Relaxed point defects in RbNaTa2O6 (P4/mmm)

Each is one defect in a periodic cell, named by the atoms that it adds and removes. Nearby atoms may have rearranged, and its site needn't be the most stable one. Unless it was free, the lattice is the bulk crystal's, which may come from another functional.

One O vacancy (Na8O47Rb8Ta16), relaxed in r2SCAN:
79
Lattice="0 7.9776 -7.9693 7.9776 0 -7.9693 0 -7.9776 -7.9693" pbc="T T T"
O 5.989 0.004 -21.838
Na 7.879 -0.099 -19.923
Ta 5.983 -1.994 -17.961
O 5.989 0.004 -18.009
Ta 5.97 1.994 -17.977
Rb 4.005 -3.972 -15.942
Rb 7.961 -3.972 -15.935
O 5.983 -1.994 -15.939
Rb 4.005 -0.017 -15.935
Rb 7.961 -0.017 -15.942
O 1.994 1.994 -15.913
O 5.983 1.994 -15.939
Rb 4.005 4.005 -15.935
Rb 7.961 4.005 -15.942
Rb 7.961 7.961 -15.935
Ta 1.994 1.994 -14.075
O 3.981 -5.983 -13.904
Ta 5.97 -5.983 -13.9
O 1.994 -3.997 -13.904
O 5.989 -3.993 -13.868
O 0.004 -1.989 -13.868
Ta 1.994 -2.008 -13.9
O 3.985 -1.989 -13.868
Ta 5.983 -1.994 -13.916
O 5.978 0.004 -13.868
Ta 5.997 1.994 -13.9
O 5.978 3.985 -13.868
O 3.985 5.978 -13.868
Ta 5.983 5.983 -13.916
O 1.994 0.051 -13.733
O 0.051 1.994 -13.733
O 3.938 1.994 -13.733
O 1.994 3.938 -13.733
O 5.904 -5.983 -11.954
Na 4.065 -3.912 -11.954
Na 7.879 -3.89 -11.954
O 1.994 -2.074 -11.954
O 5.983 -1.994 -11.954
Na 4.088 -0.099 -11.954
Na 7.901 -0.076 -11.954
O 6.063 1.994 -11.954
Na 4.088 4.088 -11.954
Na 7.901 4.065 -11.954
O 5.983 5.983 -11.954
Na 4.065 7.901 -11.954
O 1.994 0.051 -10.175
O 0.051 1.994 -10.175
O 3.938 1.994 -10.175
O 1.994 3.938 -10.175
Ta 1.994 -5.983 -10.052
O 3.981 -5.983 -10.004
O 1.994 -3.997 -10.004
O 5.989 -3.993 -10.039
O 0.004 -1.989 -10.039
Ta 1.994 -2.008 -10.008
O 3.985 -1.989 -10.039
Ta 5.983 -1.994 -9.992
O 5.978 0.004 -10.039
Ta 5.997 1.994 -10.008
O 5.978 3.985 -10.039
Ta 1.994 5.997 -10.008
O 3.985 5.978 -10.039
Ta 1.994 1.994 -9.833
O 1.994 -1.994 -7.969
O 5.983 -1.994 -7.969
Rb 4.005 -0.017 -7.973
O 1.994 1.994 -7.995
O 5.983 1.994 -7.969
O 1.994 5.983 -7.969
O 0.004 -2 -5.899
Ta 1.994 -1.981 -5.93
O 1.994 0.008 -5.934
O 0.008 1.994 -5.934
Ta 1.994 1.994 -5.887
O 1.994 -1.915 -3.985
O 1.994 1.994 -3.985
O 0.004 -2 -2.07
O 1.994 0.008 -2.035
O 0.008 1.994 -2.035
